Relaxed structures from a DFT study of SiH3SiHSiH3 adsorbed on Ru/Si-terminated CsCl-type RuSi(110)

They can include metastable forms and reference structures, such as a clean host or a free molecule. Learned potentials proposed many of the starting structures, and made any amorphous part.

A slab (H7Ru32Si35), relaxed in rev-vdW-DF2 with the first 32 atoms held:
74
Lattice="10.1525 0 0 -3.3842 9.5719 0 0 0 25" pbc="T T F"
Ru 0.846 1.196 6
Si 3.384 1.196 6
Ru 5.922 1.196 6
Si 8.46 1.196 6
Si 0 3.59 6
Ru 2.538 3.59 6
Si 5.076 3.59 6
Ru 7.614 3.59 6
Ru -0.846 5.982 6
Si 1.692 5.982 6
Ru 4.23 5.982 6
Si 6.768 5.982 6
Si -1.692 8.375 6
Ru 0.846 8.375 6
Si 3.384 8.375 6
Ru 5.922 8.375 6
Si 0 0 8.072
Ru 2.538 0 8.072
Si 5.076 0 8.072
Ru 7.614 0 8.072
Ru -0.846 2.393 8.072
Si 1.692 2.393 8.072
Ru 4.23 2.393 8.072
Si 6.768 2.393 8.072
Si -1.692 4.786 8.072
Ru 0.846 4.786 8.072
Si 3.384 4.786 8.072
Ru 5.922 4.786 8.072
Ru -2.538 7.179 8.072
Si 0 7.179 8.072
Ru 2.538 7.179 8.072
Si 5.076 7.179 8.072
Ru 0.805 1.227 10.121
Ru 5.927 1.201 10.08
Ru 2.504 3.611 10.136
Ru 7.657 3.564 10.123
Ru -0.812 5.959 10.137
Ru 4.218 5.991 10.098
Ru 0.858 8.37 10.096
Si 3.395 8.394 10.15
Ru 5.923 8.38 10.084
Si 3.396 1.188 10.181
Si 8.443 1.172 10.179
Si -0.007 3.582 10.184
Si 5.086 3.583 10.181
Si 1.704 5.996 10.177
Si 6.756 5.99 10.182
Si -1.704 8.384 10.178
Ru 2.53 0.003 12.113
Ru 4.264 2.36 12.129
Ru 5.926 4.783 12.116
Ru 7.578 7.201 12.129
Ru 4.2 9.537 12.112
Si 1.759 2.37 12.226
Si 3.433 4.745 12.227
Si 8.422 4.842 12.226
Ru 2.502 7.124 12.179
Si -0.054 7.223 12.227
Si 10.15 0.001 12.269
Si 6.771 2.394 12.261
Ru 9.302 2.385 12.269
Ru 0.837 4.754 12.324
Si 5.045 7.144 12.319
Si 1.66 9.513 12.324
H 9.212 2.281 13.986
Si 1.613 6.152 14.236
Si 0.074 3.649 14.319
H 0.529 6.899 14.978
H 1.03 2.886 15.185
H -0.92 4.3 15.233
H 3.971 4.32 15.4
Si 3.06 5.38 15.929
H 3.878 6.537 16.404
H 2.283 4.838 17.085

A slab (H7Ru32Si35), relaxed in rev-vdW-DF2 with the first 32 atoms held:
74
Lattice="10.1525 0 0 -3.3842 9.5719 0 0 0 25" pbc="T T F"
Ru 0.846 1.196 6
Si 3.384 1.196 6
Ru 5.922 1.196 6
Si 8.46 1.196 6
Si 0 3.59 6
Ru 2.538 3.59 6
Si 5.076 3.59 6
Ru 7.614 3.59 6
Ru -0.846 5.982 6
Si 1.692 5.982 6
Ru 4.23 5.982 6
Si 6.768 5.982 6
Si -1.692 8.375 6
Ru 0.846 8.375 6
Si 3.384 8.375 6
Ru 5.922 8.375 6
Si 0 0 8.072
Ru 2.538 0 8.072
Si 5.076 0 8.072
Ru 7.614 0 8.072
Ru -0.846 2.393 8.072
Si 1.692 2.393 8.072
Ru 4.23 2.393 8.072
Si 6.768 2.393 8.072
Si -1.692 4.786 8.072
Ru 0.846 4.786 8.072
Si 3.384 4.786 8.072
Ru 5.922 4.786 8.072
Ru -2.538 7.179 8.072
Si 0 7.179 8.072
Ru 2.538 7.179 8.072
Si 5.076 7.179 8.072
Ru 0.792 1.234 10.116
Ru 5.919 1.19 10.073
Ru 2.529 3.594 10.115
Ru 7.653 3.572 10.111
Ru 4.206 5.996 10.091
Ru 5.914 8.383 10.076
Si 3.4 1.201 10.161
Si 8.441 1.182 10.155
Si 0.004 3.591 10.183
Si 5.086 3.589 10.177
Ru -0.801 5.968 10.187
Si 1.707 5.975 10.179
Si 6.749 5.992 10.168
Ru 0.878 8.334 10.157
Si -1.719 8.4 10.165
Si 3.4 8.385 10.16
Ru 7.599 0.009 12.103
Ru 2.515 0.068 12.091
Ru 4.295 2.361 12.126
Ru 5.922 4.795 12.106
Ru 7.53 7.22 12.115
Si 0.004 0.032 12.234
Si 8.396 4.833 12.206
Ru 2.64 7.1 12.232
Si 1.687 9.546 12.229
Si 1.795 2.375 12.253
Si 6.782 2.427 12.261
Ru 9.268 2.417 12.266
Ru 0.959 4.645 12.306
Si 3.459 4.704 12.259
Si 5.068 7.159 12.296
Si -0.201 7.339 12.258
H 9.188 2.228 13.97
Si 1.066 6.35 13.95
H 2.638 7.149 13.955
Si 0.062 3.599 14.286
H 0.992 2.882 15.219
H -0.929 4.306 15.165
Si 0.465 7.018 16.107
H 0.854 8.453 16.239
H -1.006 6.857 16.28
H 1.188 6.205 17.129

A slab (H7Ru32Si35), relaxed in rev-vdW-DF2 with the first 32 atoms held:
74
Lattice="10.1525 0 0 -3.3842 9.5719 0 0 0 25" pbc="T T F"
Ru 0.846 1.196 6
Si 3.384 1.196 6
Ru 5.922 1.196 6
Si 8.46 1.196 6
Si 0 3.59 6
Ru 2.538 3.59 6
Si 5.076 3.59 6
Ru 7.614 3.59 6
Ru -0.846 5.982 6
Si 1.692 5.982 6
Ru 4.23 5.982 6
Si 6.768 5.982 6
Si -1.692 8.375 6
Ru 0.846 8.375 6
Si 3.384 8.375 6
Ru 5.922 8.375 6
Si 0 0 8.072
Ru 2.538 0 8.072
Si 5.076 0 8.072
Ru 7.614 0 8.072
Ru -0.846 2.393 8.072
Si 1.692 2.393 8.072
Ru 4.23 2.393 8.072
Si 6.768 2.393 8.072
Si -1.692 4.786 8.072
Ru 0.846 4.786 8.072
Si 3.384 4.786 8.072
Ru 5.922 4.786 8.072
Ru -2.538 7.179 8.072
Si 0 7.179 8.072
Ru 2.538 7.179 8.072
Si 5.076 7.179 8.072
Ru 5.924 1.193 10.065
Ru 2.498 3.622 10.118
Ru 7.641 3.569 10.137
Ru -0.831 5.998 10.143
Ru 4.251 5.977 10.107
Ru 0.839 8.371 10.084
Ru 0.776 1.242 10.159
Si 3.385 1.168 10.163
Si 8.441 1.172 10.174
Si -0.008 3.585 10.212
Si 5.046 3.573 10.162
Si 1.719 6.002 10.18
Si 6.734 5.966 10.204
Ru 5.989 8.347 10.155
Si -1.676 8.385 10.173
Si 3.381 8.378 10.162
Ru 4.204 2.342 12.092
Si -1.634 4.868 12.09
Ru 2.557 7.212 12.113
Ru -0.874 9.555 12.114
Ru 4.223 9.552 12.108
Si 1.73 2.344 12.19
Si 6.684 2.282 12.162
Ru 5.895 4.693 12.16
Si -0.022 0.065 12.271
Ru 0.893 4.77 12.282
Si 3.413 4.783 12.267
Si 5.061 7.145 12.267
Ru 7.616 7.109 12.342
Si 0.04 7.212 12.252
Ru 9.247 2.523 12.381
Si 1.666 9.543 12.389
H 7.299 7.713 13.849
Si 7.498 3.54 14.05
H 0.917 4.913 14.012
Si 0.292 3.341 14.312
Si 7.566 5.915 14.485
H 1.435 2.589 14.933
H 7.072 2.745 15.249
H 6.355 6.11 15.344
H -1.385 6.19 15.342
H -0.457 3.882 15.499

A slab (H7Ru32Si35), relaxed in rev-vdW-DF2 with the first 32 atoms held:
74
Lattice="10.1525 0 0 -3.3842 9.5719 0 0 0 25" pbc="T T F"
Ru 0.846 1.196 6
Si 3.384 1.196 6
Ru 5.922 1.196 6
Si 8.46 1.196 6
Si 0 3.59 6
Ru 2.538 3.59 6
Si 5.076 3.59 6
Ru 7.614 3.59 6
Ru -0.846 5.982 6
Si 1.692 5.982 6
Ru 4.23 5.982 6
Si 6.768 5.982 6
Si -1.692 8.375 6
Ru 0.846 8.375 6
Si 3.384 8.375 6
Ru 5.922 8.375 6
Si 0 0 8.072
Ru 2.538 0 8.072
Si 5.076 0 8.072
Ru 7.614 0 8.072
Ru -0.846 2.393 8.072
Si 1.692 2.393 8.072
Ru 4.23 2.393 8.072
Si 6.768 2.393 8.072
Si -1.692 4.786 8.072
Ru 0.846 4.786 8.072
Si 3.384 4.786 8.072
Ru 5.922 4.786 8.072
Ru -2.538 7.179 8.072
Si 0 7.179 8.072
Ru 2.538 7.179 8.072
Si 5.076 7.179 8.072
Ru 0.793 1.231 10.15
Ru 5.928 1.201 10.082
Ru 2.498 3.618 10.137
Ru 7.611 3.572 10.136
Ru 4.266 5.948 10.125
Ru -0.807 5.98 10.117
Ru 0.841 8.377 10.076
Ru 5.951 8.363 10.11
Si 3.39 1.192 10.176
Si 8.439 1.167 10.179
Si 0.022 3.581 10.168
Si 5.056 3.572 10.196
Si 1.715 6.003 10.186
Si 6.747 6.007 10.185
Si -1.678 8.405 10.167
Si 3.382 8.377 10.166
Si -1.688 4.799 11.996
Ru 2.539 0.003 12.118
Ru 4.233 2.355 12.125
Ru 2.536 7.211 12.114
Ru 4.222 9.544 12.12
Si 6.74 2.349 12.233
Ru 7.61 7.127 12.193
Si 0.012 7.215 12.24
Si 1.723 2.366 12.275
Ru 9.277 2.427 12.329
Ru 0.855 4.759 12.277
Si 3.393 4.792 12.268
Ru 5.905 4.814 12.259
Si 5.051 7.196 12.305
Si 6.767 9.534 12.264
Si 1.688 9.57 12.367
H -0.648 1.973 13.896
H 6.167 4.64 14.011
H 0.723 4.942 14.001
Si -0.735 4.023 14.166
Si 7.531 5.652 14.151
H -0.353 3.612 15.556
H 5.724 7.399 16.047
Si 6.977 6.605 16.224
H -2.053 7.505 16.62
H 6.776 5.569 17.282

A slab (H7Ru32Si35), relaxed in rev-vdW-DF2 with the first 32 atoms held:
74
Lattice="10.1525 0 0 -3.3842 9.5719 0 0 0 25" pbc="T T F"
Ru 0.846 1.196 6
Si 3.384 1.196 6
Ru 5.922 1.196 6
Si 8.46 1.196 6
Si 0 3.59 6
Ru 2.538 3.59 6
Si 5.076 3.59 6
Ru 7.614 3.59 6
Ru -0.846 5.982 6
Si 1.692 5.982 6
Ru 4.23 5.982 6
Si 6.768 5.982 6
Si -1.692 8.375 6
Ru 0.846 8.375 6
Si 3.384 8.375 6
Ru 5.922 8.375 6
Si 0 0 8.072
Ru 2.538 0 8.072
Si 5.076 0 8.072
Ru 7.614 0 8.072
Ru -0.846 2.393 8.072
Si 1.692 2.393 8.072
Ru 4.23 2.393 8.072
Si 6.768 2.393 8.072
Si -1.692 4.786 8.072
Ru 0.846 4.786 8.072
Si 3.384 4.786 8.072
Ru 5.922 4.786 8.072
Ru -2.538 7.179 8.072
Si 0 7.179 8.072
Ru 2.538 7.179 8.072
Si 5.076 7.179 8.072
Ru 0.897 1.154 10.125
Ru 5.873 1.23 10.142
Ru 2.519 3.576 10.139
Ru 7.599 3.614 10.097
Ru -0.802 5.953 10.133
Ru 4.206 6.018 10.117
Ru 5.92 8.373 10.081
Si 3.379 1.183 10.182
Si 8.462 1.199 10.156
Si -0.029 3.58 10.188
Si 5.118 3.591 10.152
Si 1.668 5.996 10.168
Si 6.784 5.995 10.152
Si -1.717 8.347 10.175
Ru 0.851 8.373 10.168
Si 3.414 8.401 10.178
Si 3.389 4.791 11.997
Ru 7.652 0.025 12.114
Ru 9.294 2.355 12.101
Ru 7.574 7.15 12.111
Si 5.156 0.006 12.195
Si 1.611 2.392 12.187
Ru 5.882 4.727 12.18
Si -0.052 7.183 12.228
Si 0.013 0.003 12.324
Ru 4.182 2.381 12.321
Si 8.412 4.736 12.306
Ru 0.83 4.83 12.29
Ru 2.536 7.156 12.312
Si 5.068 7.17 12.287
Ru -0.828 9.549 12.283
Si 6.795 2.378 12.359
H 2.237 7.574 13.881
H 0.999 4.668 14.023
H -0.904 9.425 13.997
Si 4.504 4.096 14.104
Si 2.467 5.556 14.172
Si 3.409 1.29 14.31
H 4.386 0.628 15.233
H 2.367 1.915 15.19
H 4.906 3.736 15.51
H 2.112 5.986 15.563
